Relaxed surfaces of Ta8Ni7B6 (P-6)

Miller indices refer to the conventional cell with roughly a = 6.2 Å, c = 7.7 Å. A slab's termination, or an adsorbate's site, needn't be the most stable one. Unless it was free, the lattice is the bulk crystal's, which may come from another functional.

A (0001) slab (12 B, 14 Ni and 16 Ta atoms), relaxed in r2SCAN with the first 17 atoms held:
42
Lattice="6.2817 0 0 -3.1409 5.4401 0 0 0 27.6652" pbc="T T F"
B 1.533 0.898 11.185
B 4.737 0.879 11.185
B 0.004 1.764 11.185
B 3.152 3.663 11.185
B -1.615 4.555 11.185
B 1.611 4.561 11.185
Ta 0 0 12.746
Ta -1.504 2.727 12.684
Ta 1.531 2.774 12.684
Ta -0.027 5.379 12.684
Ni 3.719 0.628 14.919
Ni -0.425 1.362 14.919
Ni 1.825 1.905 14.919
Ni 3.878 2.907 14.919
Ni 0 3.627 14.919
Ni 2.174 4.391 14.919
Ni -1.749 5.127 14.919
Ni 3.625 0.544 7.395
Ni 1.8 2.029 7.395
Ni 3.998 2.867 7.395
Ni -0.446 1.326 7.581
Ni 2.215 4.391 7.581
Ni -1.77 5.163 7.581
Ni 0 3.627 7.726
Ta 0 0 9.646
Ta -1.558 2.712 9.662
Ta 1.571 2.735 9.662
Ta -0.013 5.433 9.662
Ta 0 0 17.093
Ta -1.498 2.734 17.172
Ta 1.523 2.776 17.172
Ta -0.024 5.371 17.172
B 1.536 0.892 18.643
B 4.742 0.885 18.643
B 3.145 3.664 18.643
B 0.003 1.768 18.667
B -1.611 4.554 18.667
B 1.608 4.558 18.667
Ta 3.141 0.028 20.113
Ta 1.594 2.706 20.113
Ta 4.687 2.707 20.113
Ta 0 0 20.153

A (10-11) slab (18 B, 21 Ni and 24 Ta atoms), relaxed in r2SCAN with the first 21 atoms held:
63
Lattice="6.2817 0 0 3.1409 9.2405 0 0 0 27.5724" pbc="T T F"
B 3.145 3.874 11.847
Ta 4.671 5.68 11.914
Ni 5.315 8.439 11.923
Ta 7.919 5.652 11.951
Ta 3.141 1.573 12.354
Ta 6.255 1.587 12.441
B 4.674 3.364 12.548
Ni 3.141 7.989 12.541
B 1.597 3.352 12.563
Ni 7.019 7.565 13.123
Ni 4.966 6.976 13.932
B 1.611 2.318 13.984
B 4.667 2.314 13.989
Ta 6.255 4.01 14.206
Ta 3.141 4.097 14.193
Ni 2.716 6.655 14.372
Ta 1.531 0.054 14.546
Ta 4.778 0.026 14.584
B 3.152 1.789 14.71
Ni 6.86 6.224 14.965
Ni 4.533 5.67 15.725
Ni 4.973 3.298 6.788
Ni 1.515 3.002 7.214
B 6.381 7.395 7.721
Ta 6.361 4.931 7.981
Ta 4.836 9.126 8.132
Ni 3.461 2.139 8.193
Ta 3.222 4.777 8.151
Ni 6.102 1.889 8.25
B 4.885 6.741 8.27
B 7.855 6.714 8.27
Ta 7.838 9.115 8.535
B 4.827 5.504 9.603
B 7.876 5.522 9.619
Ta 3.235 7.236 9.886
Ni 2.873 0.724 10.013
Ta 1.636 3.157 10.099
Ta 6.346 7.238 10.081
Ni 0.448 0.595 10.202
Ta 4.772 3.103 10.188
B 6.334 4.898 10.312
Ni 7.82 9.039 11.214
B 6.335 0.706 16.25
Ta 1.57 2.49 16.314
Ta 4.817 2.456 16.303
Ni 2.119 5.343 16.329
Ta 3.186 7.666 16.633
Ta 6.309 7.666 16.947
B 1.591 0.175 16.974
B 4.798 0.159 16.971
Ni 6.238 4.676 16.998
Ni 3.418 3.972 17.538
Ta 3.202 1.167 18.368
B 4.674 8.346 18.418
B 7.973 8.383 18.435
Ta 6.357 0.92 18.563
Ta 4.599 5.966 18.562
Ta 8.001 5.988 18.649
Ni 1.235 3.387 18.664
Ni 5.227 3.24 18.834
B 3.182 7.753 19.005
Ni 3.16 4.133 19.796
Ni 1.872 1.889 20.239

A (10-10) slab (24 B, 28 Ni and 32 Ta atoms), relaxed in r2SCAN with the first 32 atoms held:
84
Lattice="7.4693 0 0 0 12.5634 0 0 0 25.7803" pbc="T T F"
Ni 3.735 2.403 11.345
Ni 3.735 8.685 11.345
Ta 1.499 1.504 11.524
Ta 5.97 1.504 11.524
Ta 1.499 4.751 11.478
Ta 5.97 4.751 11.478
Ta 1.499 7.785 11.524
Ta 5.97 7.785 11.524
Ta 1.499 11.033 11.478
Ta 5.97 11.033 11.478
Ni 3.735 4.456 12.346
Ni 3.735 10.738 12.346
B 0 6.278 12.488
B 0 12.559 12.488
Ni 3.735 0.425 12.89
Ni 3.735 6.707 12.89
B 0 1.544 13.373
B 0 4.748 13.354
B 0 7.826 13.373
B 0 11.03 13.354
Ni 3.735 2.563 13.624
Ni 3.735 8.844 13.624
Ta 1.561 0 14.252
Ta 5.908 0 14.252
Ta 1.499 3.168 14.313
Ta 5.97 3.168 14.313
Ta 1.561 6.282 14.252
Ta 5.908 6.282 14.252
Ta 1.499 9.45 14.313
Ta 5.97 9.45 14.313
Ni 3.735 4.89 14.565
Ni 3.735 11.172 14.565
Ni 3.735 9.775 7.451
B 0 1.574 8.073
B 0 4.755 8.062
Ni 3.735 5.648 8.081
B 0 7.84 8.074
B 0 11.033 8.062
Ni 3.735 12.011 8.089
Ta 1.49 9.429 8.744
Ta 5.98 9.429 8.744
Ta 1.483 3.156 8.772
Ta 5.987 3.156 8.772
Ta 1.494 0.037 8.912
Ta 5.975 0.037 8.912
Ta 1.504 6.314 8.934
Ta 5.965 6.314 8.934
Ni 3.735 1.738 9.021
Ni 3.735 7.984 9.004
Ni 3.735 4.061 9.744
B 0 1.611 9.786
B 0 4.689 9.774
B 0 7.889 9.783
Ni 3.735 10.37 9.769
B 0 10.968 9.771
Ni 3.735 0.015 10.591
B 0 3.136 10.599
Ni 3.735 6.266 10.585
B 0 9.417 10.593
B 0 1.587 15.205
B 0 4.756 15.25
B 0 7.855 15.165
B 0 11.046 15.254
Ni 3.735 0.696 15.545
Ni 3.735 3.005 15.893
Ni 3.735 6.836 15.85
Ni 3.735 9.278 16.02
B 0 0.044 16.176
B 0 3.207 16.211
B 0 6.299 16.178
B 0 9.507 16.204
Ta 2.048 11.184 16.644
Ta 5.421 11.184 16.644
Ta 2.01 4.769 16.667
Ta 5.459 4.769 16.667
Ta 1.743 1.623 16.807
Ta 5.727 1.623 16.807
Ta 1.67 7.911 16.785
Ta 5.799 7.911 16.785
Ni 3.735 0.339 17.916
Ni 3.735 3.191 18.139
Ni 3.735 8.04 18.137
Ni 3.735 5.686 18.15
Ni 3.735 10.422 18.236

A (10-12) slab (24 B, 28 Ni and 32 Ta atoms), relaxed in r2SCAN with the first 32 atoms held:
84
Lattice="6.2817 0 0 0 13.1974 0 0 0 27.069" pbc="T T F"
Ni 5.857 7.464 11.403
B 1.597 0.467 11.677
B 4.674 0.483 11.666
Ta 4.671 2.878 11.84
Ni 3.719 6.859 11.819
Ta 1.637 2.84 11.866
Ni 1.392 6.083 12.351
Ta 1.531 9.894 12.447
Ta 4.778 9.855 12.473
B 1.611 12.215 12.671
B 4.667 12.21 12.675
Ni 5.315 5.476 12.768
Ni 3.141 4.846 13.2
B 3.152 11.475 13.18
Ta 6.255 0.54 13.445
Ta 3.141 0.626 13.461
Ni 0.738 4.253 13.608
Ta 0 7.571 13.966
Ta 3.114 7.556 14.052
Ni 4.966 3.427 14.175
B 0.004 9.909 14.255
Ni 2.716 2.979 14.482
B 1.533 9.195 14.745
B 4.737 9.18 14.756
Ni 0.578 2.374 14.898
Ta 1.531 11.59 14.919
Ta 4.778 11.552 14.945
Ni 4.533 1.598 15.43
Ta 4.671 5.409 15.526
Ta 1.637 5.37 15.552
B 1.526 7.725 15.754
B 4.752 7.73 15.75
Ni 1.28 1.214 7.049
Ni 4.992 1.154 7.047
Ta 6.2 3.25 7.895
Ta 3.078 3.076 8.013
B 6.131 5.703 8.182
Ni 2.859 12.648 8.214
Ni 0.287 12.522 8.333
B 1.368 4.953 8.545
B 4.677 4.908 8.569
Ta 1.262 7.237 9.059
Ni 4.69 11.194 9.082
Ta 4.658 7.217 9.221
Ni 1.698 10.711 9.33
Ta 4.663 1.072 9.398
Ta 1.566 1.153 9.454
B 1.452 3.506 9.593
B 4.682 3.462 9.605
B 6.231 2.725 10.113
Ni 6.114 9.417 10.114
Ta 3.03 5.058 10.236
Ni 3.608 9.369 10.218
Ta 6.192 5.038 10.471
Ta 3.142 12.043 10.868
Ta 6.279 12.048 10.891
Ni 1.931 8 11.116
B 3.137 1.193 11.211
Ni 2.253 0.926 15.839
Ni 0.022 0.157 16.246
B 0 6.981 16.224
Ta 6.278 9.32 16.549
Ta 3.14 9.411 16.597
Ta 3.06 3.138 16.89
Ni 2.98 12.186 16.951
Ta 6.22 3.027 17.155
B 3.112 5.433 17.317
Ni 5.061 11.516 17.565
Ni 1.017 11.414 17.715
B 1.566 4.633 17.797
B 4.623 4.624 17.764
Ta 4.389 0.831 17.853
Ta 1.488 6.99 18.031
Ta 4.764 6.994 18.018
Ta 1.552 0.857 18.213
Ni 3.084 10.65 18.742
B 4.573 3.126 18.81
B 1.602 3.164 18.826
Ni 5.104 9.437 18.78
Ni 1.115 9.34 18.851
B 3.088 2.346 19.114
Ta 6.227 4.876 19.324
Ni 3.14 8.29 19.371
Ta 3.121 4.778 19.466
